Relaxed point defects in BaTa6O16 (Amm2)

Each is one defect in a periodic cell, named by the atoms that it adds and removes. Nearby atoms may have rearranged, and its site needn't be the most stable one. Unless it was free, the lattice is the bulk crystal's, which may come from another functional.

One Ba vacancy (Ba2O48Ta18, charge -2), loosely relaxed in r2SCAN:
68
Lattice="-3.8817 -5.1418 7.5622 -3.8817 5.1418 7.5622 -11.6452 0 0" pbc="T T T"
O -7.761 0.008 2.769
O -3.886 0.007 2.789
O -11.641 0.018 2.916
Ta -9.739 -0.004 2.89
Ta -5.821 -0.004 2.935
Ta -1.897 -0.004 2.904
O -13.585 -1.26 4.453
O -9.68 -1.265 4.451
O -5.848 -1.26 4.452
O -13.592 1.254 4.459
O -9.677 1.257 4.456
O -5.847 1.254 4.454
Ta -9.695 -3.228 5.048
Ta -9.705 3.218 5.046
Ta -5.794 -3.252 5.069
Ta -13.608 -3.249 5.059
Ta -13.62 3.239 5.056
Ta -5.804 3.245 5.065
O -3.883 -3.241 5.229
O -3.886 3.24 5.232
O -11.635 -3.324 5.355
O -7.765 -3.333 5.382
O -11.637 3.318 5.352
O -7.766 3.329 5.38
Ta -13.588 -0.002 6.143
O -11.642 -0.007 6.066
O -7.765 -0.009 6.082
O -3.886 -0.009 6.082
Ta -9.705 -0.001 6.158
Ta -5.829 0 6.163
O -13.599 -2.037 6.768
O -9.703 -2.021 6.772
O -5.811 -2.035 6.769
O -13.597 2.028 6.768
O -9.701 2.016 6.771
O -5.809 2.027 6.768
Ba -11.732 5.13 7.545
Ba -7.676 5.132 7.557
O -13.533 -0.004 8.197
O -9.709 -0.002 8.223
O -5.873 -0.003 8.203
O -11.646 -1.962 8.761
Ta -13.597 -1.917 8.834
Ta -9.704 -1.916 8.848
O -7.764 -1.946 8.79
Ta -5.803 -1.917 8.849
O -15.523 -1.822 8.823
O -15.517 1.832 8.816
Ta -13.581 1.901 8.837
O -11.641 1.978 8.751
O -7.76 1.963 8.781
Ta -9.69 1.904 8.852
Ta -5.787 1.902 8.853
O -13.61 -3.817 9.028
O -9.701 -3.845 8.971
O -5.805 -3.815 9.033
O -13.613 3.806 9.041
O -9.701 3.838 8.98
O -5.801 3.807 9.044
O -9.746 -1.56 10.756
O -13.559 -1.537 10.761
O -5.81 -1.544 10.759
O -13.554 1.524 10.762
O -5.806 1.532 10.759
O -9.744 1.552 10.757
O -17.504 -0.002 13.195
O -9.662 -0.002 13.198
O -13.586 -0.004 13.284

One Ba vacancy (Ba2O48Ta18, charge -3, atomic moments summing to 0.8 μB), loosely relaxed in r2SCAN:
68
Lattice="-3.8817 -5.1418 7.5622 -3.8817 5.1418 7.5622 -11.6452 0 0" pbc="T T T"
O -7.764 0.03 2.783
O -3.883 0.029 2.806
O -11.641 0.042 2.937
Ta -9.742 0.001 2.88
Ta -5.823 0 2.921
Ta -1.898 0.003 2.894
O -5.848 -1.259 4.447
O -13.585 -1.258 4.454
O -9.681 -1.264 4.451
O -13.588 1.256 4.463
O -9.677 1.261 4.46
O -5.846 1.255 4.455
Ta -9.696 -3.228 5.05
Ta -9.699 3.222 5.038
Ta -5.797 -3.251 5.066
Ta -13.609 -3.248 5.057
Ta -13.615 3.243 5.051
Ta -5.798 3.247 5.059
O -3.884 -3.244 5.231
O -3.886 3.215 5.222
O -11.634 -3.326 5.369
O -7.766 -3.336 5.394
O -11.636 3.297 5.351
O -7.766 3.308 5.379
Ta -13.588 0.004 6.136
O -11.64 -0.004 6.078
Ta -9.705 0.005 6.148
O -7.766 -0.005 6.091
O -3.886 -0.004 6.091
Ta -5.829 0.006 6.151
O -13.6 -2.032 6.767
O -9.7 -2.016 6.771
O -5.81 -2.029 6.767
O -13.599 2.036 6.776
O -9.699 2.022 6.779
O -5.811 2.033 6.775
Ba -11.741 5.118 7.546
Ba -7.665 5.121 7.554
O -13.532 -0.005 8.189
O -9.71 -0.003 8.215
O -5.87 -0.004 8.193
O -11.646 -1.965 8.768
Ta -13.598 -1.914 8.822
Ta -9.705 -1.914 8.837
O -7.764 -1.944 8.803
Ta -5.804 -1.913 8.839
O -15.522 -1.821 8.834
O -15.519 1.802 8.838
Ta -13.589 1.903 8.833
Ta -9.695 1.905 8.846
O -7.76 1.936 8.81
Ta -5.792 1.905 8.848
O -11.644 1.956 8.776
O -9.699 -3.847 8.949
O -13.617 -3.816 9.009
O -5.799 -3.815 9.013
O -13.624 3.805 9.035
O -9.698 3.839 8.972
O -5.791 3.806 9.037
O -9.747 -1.558 10.748
O -13.555 -1.532 10.754
O -5.807 -1.54 10.752
O -13.555 1.525 10.767
O -5.805 1.533 10.762
O -9.748 1.553 10.759
O -17.508 -0.007 13.202
O -9.657 -0.008 13.202
O -13.587 -0.01 13.295

One Ta vacancy (Ba3O48Ta17, charge -5), loosely relaxed in r2SCAN:
68
Lattice="-3.8817 -5.1418 7.5622 -3.8817 5.1418 7.5622 -11.6452 0 0" pbc="T T T"
Ba -11.627 0.002 0.045
Ba -7.71 0.016 0.054
O -11.659 -0.008 2.802
O -3.871 -0.011 2.816
O -7.783 0.003 2.885
Ta -5.841 -0.001 2.986
Ta -1.955 -0.001 2.974
Ta -9.715 0 3.144
O -9.735 -1.421 4.353
O -13.622 -1.3 4.429
O -13.623 1.299 4.425
O -9.741 1.423 4.35
O -5.781 -1.294 4.49
O -5.778 1.292 4.489
Ta -13.585 -3.231 5.033
Ta -9.699 -3.219 5.017
Ta -5.813 -3.244 4.962
Ta -13.587 3.228 5.036
Ta -9.701 3.218 5.022
Ta -5.817 3.241 4.963
O -11.668 -3.358 5.236
O -7.737 -3.351 5.219
O -11.67 3.359 5.234
O -7.739 3.351 5.22
O -3.879 -3.386 5.315
O -3.882 3.388 5.316
O -11.769 0.006 6.019
O -3.877 0.005 6.04
O -7.643 0.004 6.084
Ta -13.526 -0.004 6.201
Ta -5.88 -0.002 6.196
O -13.597 -2.106 6.78
O -5.809 -2.107 6.812
O -13.6 2.104 6.778
O -5.811 2.106 6.811
O -9.687 -2.614 6.884
O -9.689 2.611 6.883
O -13.619 -0.002 8.243
O -9.685 -0.002 8.315
O -5.787 0 8.286
Ta -9.684 -1.861 8.656
Ta -9.719 1.861 8.654
O -15.528 -2.045 8.816
O -11.633 -1.999 8.771
O -7.749 -2.013 8.785
Ta -5.81 -1.928 8.807
Ta -5.842 1.93 8.803
O -15.536 2.046 8.813
O -11.644 1.982 8.769
O -7.76 2.014 8.787
Ta -13.559 -1.932 8.868
Ta -13.591 1.936 8.864
O -13.568 -3.851 9.047
O -5.839 -3.862 9.007
O -13.561 3.852 9.043
O -5.84 3.862 9.002
O -9.722 3.828 9.15
O -9.709 -3.829 9.153
O -9.667 -1.548 10.712
O -5.851 -1.521 10.745
O -13.577 -1.408 10.695
O -13.582 1.41 10.693
O -9.668 1.548 10.711
O -5.851 1.521 10.743
O -13.592 0 13.198
O -17.452 0 13.318
O -9.717 0 13.304
Ba -11.726 -0.001 15.117

One Ta vacancy (Ba3O48Ta17, charge -4, atomic moments summing to 0.9 μB), loosely relaxed in r2SCAN:
68
Lattice="-3.8817 -5.1418 7.5622 -3.8817 5.1418 7.5622 -11.6452 0 0" pbc="T T T"
Ba -11.619 0.001 0.043
Ba -7.719 0.02 0.047
O -11.665 -0.011 2.809
O -3.873 -0.009 2.819
O -7.782 0.004 2.906
Ta -1.961 0 2.944
Ta -5.847 -0.001 2.963
Ta -9.72 0.001 3.128
O -9.745 -1.404 4.371
O -13.629 -1.276 4.445
O -13.63 1.274 4.444
O -9.758 1.406 4.367
O -5.763 -1.269 4.508
O -5.761 1.268 4.506
Ta -13.585 -3.231 5.033
Ta -9.699 -3.219 5.013
Ta -5.811 -3.246 4.96
Ta -13.588 3.232 5.034
Ta -9.703 3.219 5.017
Ta -5.815 3.245 4.96
O -11.672 -3.344 5.249
O -7.735 -3.335 5.218
O -11.674 3.347 5.248
O -7.737 3.334 5.221
O -3.878 -3.372 5.328
O -3.881 3.372 5.329
O -11.758 0 6.089
O -3.874 -0.003 6.144
Ta -13.538 -0.004 6.182
O -7.649 -0.004 6.15
Ta -5.876 0.001 6.18
O -13.6 -2.072 6.767
O -5.808 -2.078 6.8
O -13.601 2.069 6.765
O -5.811 2.074 6.798
O -9.683 -2.612 6.883
O -9.687 2.606 6.881
O -13.623 -0.001 8.222
O -9.683 -0.001 8.293
O -5.781 0.001 8.271
Ta -9.686 -1.86 8.653
Ta -9.713 1.86 8.653
O -15.528 -2.044 8.798
O -11.635 -1.992 8.757
O -7.746 -2.009 8.775
Ta -5.81 -1.923 8.807
Ta -5.836 1.927 8.805
O -15.536 2.05 8.791
O -11.644 1.975 8.757
O -7.754 2.011 8.775
Ta -13.561 -1.929 8.87
Ta -13.587 1.933 8.866
O -5.838 -3.859 8.996
O -13.567 -3.848 9.043
O -13.557 3.849 9.039
O -5.842 3.861 8.989
O -9.712 -3.827 9.148
O -9.725 3.828 9.143
O -9.664 -1.562 10.71
O -5.848 -1.537 10.745
O -13.581 -1.414 10.693
O -13.59 1.417 10.692
O -5.846 1.538 10.743
O -9.663 1.564 10.71
O -13.592 0 13.191
O -17.455 0 13.301
O -9.715 0.001 13.288
Ba -11.724 0.002 15.108

One interstitial O atom (Ba3O49Ta18, charge -2), loosely relaxed in r2SCAN:
70
Lattice="-3.8817 -5.1418 7.5622 -3.8817 5.1418 7.5622 -11.6452 0 0" pbc="T T T"
O -11.654 -0.102 2.778
O -7.772 0.154 2.811
O -3.858 0.257 2.846
Ta -9.702 0.083 2.917
Ta -5.815 0.106 3.003
Ta -1.95 0.052 2.953
O -9.666 -1.28 4.371
O -13.676 -1.233 4.445
O -9.775 1.269 4.406
O -5.785 -1.221 4.548
O -13.529 1.286 4.474
O -5.834 1.275 4.59
Ta -5.815 -3.215 4.846
Ta -9.691 -3.263 4.907
Ta -13.591 3.255 5.044
Ta -13.605 -3.182 5.055
Ta -5.835 3.244 5.135
O -7.737 -3.25 5.213
O -11.657 -3.237 5.212
O -3.904 -3.31 5.3
Ta -9.717 3.171 5.318
O -11.677 3.335 5.368
O -7.753 3.296 5.39
O -3.872 3.352 5.415
O -11.667 -0.117 6.029
Ta -9.744 -0.235 6.122
O -7.763 -0.075 6.08
O -3.886 0.031 6.124
Ta -13.619 -0.039 6.188
Ta -5.859 -0.014 6.23
O -9.708 1.637 6.628
O -13.59 2.009 6.749
O -9.7 -2.167 6.76
O -13.609 -2.037 6.774
O -5.81 -2.02 6.848
O -5.815 2.074 6.82
O -9.709 3.716 7.294
Ba -3.897 -5.078 7.549
Ba -11.624 -4.864 7.534
Ba -7.78 -4.874 7.527
O -9.733 -0.057 8.211
O -13.555 0.023 8.229
O -5.83 0.048 8.277
Ta -9.685 2.086 8.57
O -7.772 1.917 8.702
O -11.623 1.98 8.712
O -11.642 -2.014 8.791
O -7.759 -2.006 8.802
Ta -5.78 -1.864 8.838
Ta -13.554 2.006 8.758
O -15.53 2.075 8.771
Ta -9.679 -1.851 8.922
O -15.51 -1.832 8.863
Ta -5.83 1.98 8.86
O -13.514 3.919 8.91
O -13.686 -3.753 9.031
O -9.707 -3.826 9.006
O -5.718 -3.783 9.038
Ta -13.554 -1.801 9.042
O -5.942 3.902 8.995
O -9.623 3.724 9.57
O -13.573 1.536 10.627
O -9.683 1.469 10.661
O -5.864 1.59 10.75
O -9.696 -1.584 10.811
O -5.879 -1.496 10.785
O -13.534 -1.532 10.871
O -13.583 0.087 13.016
O -9.719 0.013 13.241
O -17.464 0.051 13.261

One interstitial Ba atom (Ba4O48Ta18, charge +2), loosely relaxed in r2SCAN:
70
Lattice="-3.8817 -5.1418 7.5622 -3.8817 5.1418 7.5622 -11.6452 0 0" pbc="T T T"
O -11.642 -0.059 2.819
O -7.747 -0.064 2.831
O -3.871 -0.076 2.858
Ta -9.686 -0.001 2.983
Ta -5.803 -0.002 2.984
Ta -1.92 -0.001 2.978
O -9.705 -1.258 4.521
O -13.557 -1.231 4.524
O -5.845 -1.233 4.535
O -13.559 1.239 4.503
O -5.844 1.24 4.511
O -9.706 1.26 4.503
Ta -13.522 -3.151 5.113
Ta -9.701 -3.234 5.052
Ta -5.884 -3.166 5.077
Ta -13.525 3.164 5.12
Ta -9.706 3.24 5.064
Ta -5.888 3.178 5.082
O -3.881 3.303 5.249
O -3.881 -3.299 5.25
O -11.618 -3.302 5.428
O -7.779 -3.313 5.407
O -11.619 3.309 5.444
O -7.782 3.319 5.421
O -3.89 0.002 6.148
Ta -13.622 -0.004 6.223
O -11.639 0.004 6.176
Ta -9.732 -0.005 6.212
O -7.761 0.005 6.169
Ta -5.856 -0.002 6.237
O -13.605 -2.037 6.814
O -9.674 -2.044 6.818
O -5.829 -2.048 6.826
O -13.605 2.027 6.806
O -9.675 2.032 6.806
O -5.823 2.037 6.812
Ba -15.501 -5.088 7.576
Ba -11.658 -5.101 7.599
Ba -7.745 -5.11 7.568
O -13.588 -0.002 8.278
O -9.692 -0.002 8.309
O -5.824 -0.001 8.32
O -15.502 -2.063 8.76
O -11.654 -2.056 8.752
Ta -9.743 -1.958 8.799
Ta -5.757 -1.955 8.838
O -15.509 1.98 8.78
O -11.65 1.983 8.769
Ta -9.743 1.986 8.788
Ta -5.762 1.987 8.826
Ta -13.574 -1.896 8.898
O -7.753 -1.943 8.923
Ta -13.577 1.927 8.882
O -7.753 1.918 8.917
O -9.67 -3.861 9.047
O -5.839 -3.86 9.043
O -13.583 3.843 9.027
O -9.684 3.876 8.985
O -5.821 3.878 8.979
O -13.578 -3.833 9.088
O -9.835 -1.607 10.781
O -5.681 -1.616 10.796
O -13.587 -1.513 10.787
Ba -7.758 0.007 10.759
O -13.583 1.537 10.779
O -9.818 1.637 10.775
O -5.697 1.648 10.79
O -17.485 0.003 13.185
O -9.669 0.002 13.178
O -13.587 0.002 13.266

One interstitial Ta atom (Ba3O48Ta19, charge +5), loosely relaxed in r2SCAN:
70
Lattice="-3.8817 -5.1418 7.5622 -3.8817 5.1418 7.5622 -11.6452 0 0" pbc="T T T"
O -11.636 -0.018 2.712
O -7.713 -0.024 2.709
O -3.856 -0.03 2.85
Ta -9.652 -0.011 2.911
Ta -5.759 -0.014 2.958
Ta -1.907 -0.012 2.957
O -13.566 -1.308 4.431
O -9.685 -1.276 4.443
O -9.679 1.25 4.438
O -13.569 1.286 4.423
O -5.822 1.279 4.448
O -5.825 -1.3 4.458
Ta -9.679 -3.281 4.931
Ta -9.681 3.247 4.934
Ta -5.809 -3.252 5.017
Ta -5.809 3.216 5.015
Ta -13.553 -3.233 5.071
Ta -13.556 3.196 5.072
O -11.641 -3.31 5.237
O -7.727 -3.32 5.204
O -11.644 3.288 5.234
O -7.726 3.3 5.204
O -3.874 -3.364 5.363
O -3.877 3.352 5.355
O -11.646 0.018 6.033
O -3.873 0.015 6.028
Ta -9.759 -0.021 6.098
O -7.749 0.014 6.131
Ta -13.633 -0.023 6.15
Ta -5.868 -0.022 6.151
O -13.581 -2.074 6.779
O -9.656 -2.104 6.781
O -5.851 -2.098 6.808
O -13.585 2.056 6.78
O -9.655 2.092 6.781
O -5.847 2.079 6.809
Ba -3.879 5.134 7.551
O -9.876 -0.015 8.142
O -13.581 -0.015 8.177
O -5.617 -0.016 8.164
Ta -9.777 -1.944 8.703
Ta -9.783 1.918 8.696
Ta -13.548 -1.923 8.829
Ta -5.689 -1.947 8.761
Ta -13.554 1.903 8.819
Ta -5.691 1.922 8.752
O -11.604 -1.964 8.946
O -7.749 -1.35 8.882
O -7.749 1.321 8.881
O -11.608 1.934 8.939
O -13.553 -3.831 8.982
O -9.539 -3.794 9.031
O -5.955 -3.796 9.028
O -15.516 -1.988 8.954
O -15.517 1.942 8.961
O -13.56 3.805 8.978
O -9.545 3.766 9.03
O -5.943 3.77 9.025
Ta -7.738 -0.013 10.282
O -13.573 -1.478 10.703
O -9.344 -1.309 10.733
O -6.151 -1.317 10.746
O -9.337 1.283 10.735
O -6.156 1.293 10.748
O -13.568 1.456 10.702
O -13.569 -0.014 13.192
O -9.702 -0.01 13.217
O -17.435 -0.011 13.252
Ba -11.628 -0.016 15.05
Ba -15.477 -0.014 15.092

One interstitial Ta atom (Ba3O48Ta19, charge +4, atomic moments summing to 0.8 μB), loosely relaxed in r2SCAN:
70
Lattice="-3.8817 -5.1418 7.5622 -3.8817 5.1418 7.5622 -11.6452 0 0" pbc="T T T"
O -11.638 -0.038 2.709
O -7.723 -0.043 2.711
O -3.859 -0.029 2.844
Ta -9.668 -0.007 2.91
Ta -5.772 -0.005 2.941
Ta -1.917 0 2.946
O -13.558 -1.304 4.429
O -9.688 -1.271 4.441
O -5.824 -1.299 4.442
O -13.552 1.286 4.423
O -9.684 1.255 4.43
O -5.83 1.276 4.436
Ta -9.677 -3.263 4.952
Ta -5.812 -3.245 5.004
Ta -9.681 3.247 4.954
Ta -5.818 3.228 5.011
Ta -13.542 -3.221 5.065
Ta -13.542 3.208 5.081
O -7.733 -3.328 5.203
O -7.735 3.31 5.208
O -3.867 -3.394 5.329
O -11.633 -3.311 5.261
O -11.629 3.287 5.279
O -3.868 3.387 5.299
O -11.642 0.006 6.018
O -3.863 0.003 5.991
Ta -13.624 -0.017 6.142
Ta -9.746 -0.014 6.113
O -7.749 -0.002 6.105
Ta -5.859 -0.022 6.13
O -13.585 -2.066 6.779
O -9.644 -2.105 6.783
O -5.852 -2.104 6.791
O -13.599 2.046 6.772
O -9.629 2.07 6.783
O -5.848 2.086 6.79
O -9.882 -0.02 8.13
O -5.597 -0.019 8.107
O -13.577 -0.013 8.175
Ta -9.76 -1.921 8.727
Ta -9.75 1.903 8.727
Ta -13.565 -1.911 8.831
Ta -5.73 -1.909 8.771
Ta -13.566 1.903 8.827
Ta -5.738 1.898 8.764
O -15.523 -1.984 8.933
O -11.614 -1.979 8.947
O -7.752 -1.431 8.95
O -7.745 1.335 8.936
O -15.53 1.926 8.928
O -11.609 1.932 8.912
O -13.562 -3.828 8.99
O -9.565 -3.804 9.019
O -5.935 -3.792 9.027
O -13.567 3.805 8.97
O -9.552 3.772 9.012
O -5.943 3.766 9.018
Ta -7.701 -0.036 10.411
O -13.586 -1.472 10.717
O -9.422 -1.355 10.726
O -9.406 1.344 10.726
O -13.576 1.471 10.711
O -6.053 -1.355 10.757
O -6.072 1.336 10.759
O -13.568 -0.009 13.199
O -9.711 -0.011 13.223
O -17.425 -0.012 13.262
Ba -15.484 -0.006 15.097
Ba -11.632 0.001 15.054
Ba -7.754 -0.002 15.105

O in place of one Ba atom (Ba2O49Ta18, charge -2), loosely relaxed in r2SCAN:
69
Lattice="-3.8817 -5.1418 7.5622 -3.8817 5.1418 7.5622 -11.6452 0 0" pbc="T T T"
O -11.654 0.478 2.285
O -7.778 -0.061 2.803
O -3.892 -0.099 2.816
Ta -9.715 -0.025 2.853
Ta -5.837 -0.016 2.918
Ta -1.956 -0.021 2.871
O -11.654 -0.711 3.21
O -5.86 -1.265 4.45
O -13.52 1.238 4.404
O -9.776 1.239 4.405
O -5.848 1.248 4.421
O -13.735 -1.259 4.474
O -9.554 -1.263 4.47
Ta -13.63 -3.24 5.032
Ta -9.69 -3.214 5.017
Ta -13.61 3.247 5.02
Ta -9.716 3.219 5.005
Ta -5.797 3.247 5.042
Ta -5.805 -3.256 5.05
O -3.905 -3.269 5.246
O -3.879 3.216 5.178
O -11.643 -3.289 5.29
O -11.647 3.319 5.344
O -7.784 3.303 5.316
O -7.765 -3.362 5.38
Ta -13.619 -0.009 6.121
O -11.654 -0.024 6.06
Ta -9.726 -0.004 6.135
Ta -5.852 0 6.145
O -3.901 0.039 6.069
O -7.77 0.054 6.083
O -13.603 2.023 6.728
O -9.712 2.026 6.734
O -5.818 2.045 6.742
O -13.59 -2.046 6.756
O -9.714 -2.031 6.768
O -5.84 -2.023 6.756
Ba -7.714 5.052 7.508
O -13.605 0.006 8.177
O -9.717 0.029 8.186
O -5.826 0.018 8.187
O -11.645 1.996 8.719
O -7.765 2.019 8.745
O -15.542 -1.952 8.789
Ta -13.612 -1.923 8.805
Ta -9.729 -1.888 8.839
Ta -5.853 -1.915 8.826
O -11.644 -1.793 8.77
O -7.793 -1.758 8.802
O -15.518 1.904 8.805
Ta -13.57 1.911 8.792
Ta -9.679 1.907 8.82
Ta -5.773 1.923 8.813
O -9.732 3.854 8.95
O -13.373 -3.783 9.024
O -9.697 -3.82 8.998
O -6.081 -3.78 9.036
O -13.597 3.833 8.97
O -5.81 3.841 8.972
O -13.609 -1.526 10.73
O -9.754 -1.547 10.748
O -5.776 -1.529 10.733
O -13.546 1.557 10.727
O -9.744 1.563 10.732
O -5.837 1.568 10.727
O -17.502 -0.001 13.161
O -13.601 -0.005 13.232
O -9.672 -0.019 13.184
Ba -15.598 -0.029 15.057

O in place of one Ba atom (Ba2O49Ta18, charge -4), loosely relaxed in r2SCAN:
69
Lattice="-3.8817 -5.1418 7.5622 -3.8817 5.1418 7.5622 -11.6452 0 0" pbc="T T T"
O -7.745 0.075 2.749
O -3.878 -0.332 2.88
Ta -5.747 -0.111 2.916
O -11.603 -0.021 2.901
Ta -9.671 -0.032 2.899
Ta -1.84 -0.109 2.963
O -5.952 -1.268 4.425
O -5.78 1.267 4.364
O -9.657 -1.28 4.454
O -13.521 1.215 4.54
O -9.735 1.239 4.451
O -13.52 -1.275 4.558
Ta -13.551 3.218 4.878
Ta -5.728 3.266 4.949
Ta -13.586 -3.279 5.126
Ta -9.66 -3.257 5.053
Ta -9.663 3.185 5.074
O -3.826 3.186 5.126
O -3.852 -3.143 5.191
Ta -5.764 -3.192 5.342
O -7.74 3.24 5.264
O -11.631 3.328 5.331
O -11.596 -3.361 5.409
O -7.764 -3.343 5.429
O -11.638 -0.026 6.129
O -3.876 0.03 6.075
O -7.784 0.129 6.051
Ta -5.89 0.211 6.113
Ta -13.636 -0.007 6.195
Ta -9.752 0.033 6.171
O -5.874 -1.662 6.638
O -9.687 -1.996 6.75
O -13.582 -2.087 6.806
O -13.573 2.003 6.833
O -9.708 2.027 6.768
O -5.779 2.137 6.758
O -5.583 -3.73 7.28
Ba -11.688 5.07 7.533
Ba -7.574 4.903 7.554
O -13.538 -0.06 8.247
O -9.687 -0.007 8.228
O -5.828 0.033 8.199
Ta -5.717 -2.142 8.563
O -7.7 -1.866 8.684
O -11.602 -2.06 8.756
Ta -9.58 -1.987 8.773
O -15.504 -1.908 8.774
Ta -13.517 1.868 8.814
O -11.607 1.88 8.818
O -7.726 2.007 8.794
O -9.542 -3.905 8.932
Ta -13.516 -1.978 8.857
O -15.475 1.816 8.869
Ta -5.727 1.836 8.915
O -13.621 -3.874 8.998
Ta -9.634 1.822 9.019
O -9.777 3.774 8.976
O -5.695 3.787 9.045
O -13.548 3.769 9.061
O -6.128 -3.747 9.542
O -9.684 -1.565 10.641
O -5.723 -1.522 10.677
O -13.563 -1.586 10.759
O -13.537 1.489 10.792
O -9.679 1.547 10.837
O -5.766 1.544 10.803
O -9.678 -0.074 12.962
O -17.513 -0.003 13.195
O -13.537 -0.049 13.301

O in place of one Ta atom (Ba3O49Ta17, charge -1), loosely relaxed in r2SCAN:
69
Lattice="-3.8817 -5.1418 7.5622 -3.8817 5.1418 7.5622 -11.6452 0 0" pbc="T T T"
O -11.623 0.111 2.795
O -7.754 0.079 2.847
Ta -1.886 0.004 2.916
O -3.843 0.115 2.862
Ta -5.783 0.058 2.965
Ta -9.649 0.018 3.059
O -9.723 -1.519 4.17
O -9.768 1.324 4.419
O -13.546 -1.258 4.453
O -5.87 -1.228 4.486
O -13.539 1.227 4.496
O -5.832 1.296 4.536
Ta -5.835 -3.208 5.002
Ta -13.577 3.212 4.992
Ta -13.568 -3.257 5.062
Ta -9.692 3.125 5.059
O -11.604 -3.318 5.169
Ta -5.794 3.225 5.178
O -7.737 3.348 5.195
O -7.805 -3.309 5.319
O -3.889 -3.295 5.284
O -11.682 3.334 5.26
O -3.836 3.339 5.46
Ta -13.806 -0.061 6.145
O -7.84 0.027 6.147
O -3.915 -0.023 6.129
O -10.228 -0.807 6.201
Ta -6.107 0.007 6.174
O -11.392 -0.352 6.273
O -13.562 -2.084 6.743
O -10.06 -2.08 6.739
O -13.536 1.96 6.733
O -5.854 -2.036 6.767
O -5.872 2.091 6.826
O -9.673 2.598 6.92
Ba -15.486 -5.025 7.589
Ba -11.569 5.018 7.599
Ba -7.822 5.067 7.571
O -13.555 -0.037 8.141
O -5.878 0.004 8.257
O -9.665 0.02 8.453
O -7.795 -2.034 8.626
O -15.536 -2 8.719
Ta -13.517 1.941 8.727
Ta -9.631 1.883 8.746
O -11.615 2.066 8.709
Ta -5.805 -1.929 8.768
O -15.5 1.948 8.77
O -7.721 2.072 8.806
Ta -13.541 -1.917 8.908
O -11.607 -1.878 8.876
Ta -5.768 1.883 8.885
O -5.848 -3.853 8.968
O -13.516 -3.832 9.003
O -9.728 -3.789 9.018
Ta -9.649 -1.797 9.039
O -13.608 3.838 8.983
O -5.768 3.835 9.042
O -9.677 3.847 9.212
O -13.472 1.225 10.57
O -5.917 -1.586 10.721
O -13.654 -1.48 10.724
O -5.832 1.51 10.764
O -9.733 1.583 10.758
O -9.501 -1.517 10.867
Ta -13.543 1.726 12.325
O -13.597 -0.013 13.208
O -17.435 0.017 13.262
O -9.708 0.015 13.318

O in place of one Ta atom (Ba3O49Ta17, charge -3, atomic moments summing to 1.7 μB), loosely relaxed in r2SCAN:
69
Lattice="-3.8817 -5.1418 7.5622 -3.8817 5.1418 7.5622 -11.6452 0 0" pbc="T T T"
O -11.611 -0.029 2.812
O -3.827 -0.06 2.878
O -7.741 -0.032 2.866
Ta -1.868 0.006 2.92
Ta -5.755 -0.03 2.983
Ta -9.616 -0.011 3.095
O -9.716 -1.441 4.316
O -9.736 1.4 4.323
O -5.872 -1.264 4.541
O -13.536 -1.219 4.489
O -13.61 1.262 4.455
O -5.865 1.251 4.523
Ta -13.546 -3.214 5.031
Ta -9.652 -3.25 5.02
Ta -5.783 -3.247 4.983
Ta -13.564 3.243 5.029
Ta -9.668 3.201 5.039
Ta -5.803 3.229 4.98
O -7.717 -3.383 5.183
O -7.728 3.366 5.226
O -11.647 -3.315 5.288
O -11.662 3.313 5.275
O -3.868 3.335 5.338
O -3.847 -3.299 5.363
O -3.976 -0.007 6.134
O -11.545 0.458 6.08
Ta -13.86 0.014 6.161
O -7.892 -0.004 6.163
Ta -6.154 -0.001 6.192
O -10.863 -0.542 6.271
O -13.557 -1.978 6.734
O -13.612 2.022 6.741
O -5.89 -2.069 6.811
O -5.875 2.059 6.797
O -9.599 -2.678 6.913
O -9.657 2.536 6.877
Ba -7.81 -5.081 7.532
Ba -15.492 -5.127 7.581
Ba -11.531 -5.098 7.609
O -13.582 0.005 8.163
O -5.863 0.009 8.27
O -9.638 -0.008 8.396
O -15.491 -2.007 8.718
O -11.596 -1.983 8.694
Ta -9.606 -1.886 8.706
Ta -9.622 1.871 8.695
O -15.506 2.009 8.744
O -11.606 1.954 8.745
O -7.708 -2.042 8.815
Ta -5.75 -1.898 8.804
Ta -5.767 1.938 8.793
O -7.719 2.034 8.802
Ta -13.497 -1.916 8.876
Ta -13.51 1.927 8.868
O -13.544 -3.836 9.015
O -5.794 -3.841 9.022
O -13.543 3.843 8.99
O -5.805 3.874 8.973
O -9.697 3.84 9.12
O -9.687 -3.827 9.207
O -9.652 -1.58 10.732
O -5.797 -1.536 10.746
O -13.556 -1.424 10.685
O -13.591 1.394 10.678
O -9.612 1.587 10.736
O -5.808 1.595 10.748
O -13.599 -0.022 13.175
O -17.439 0.013 13.277
O -9.673 0.003 13.283
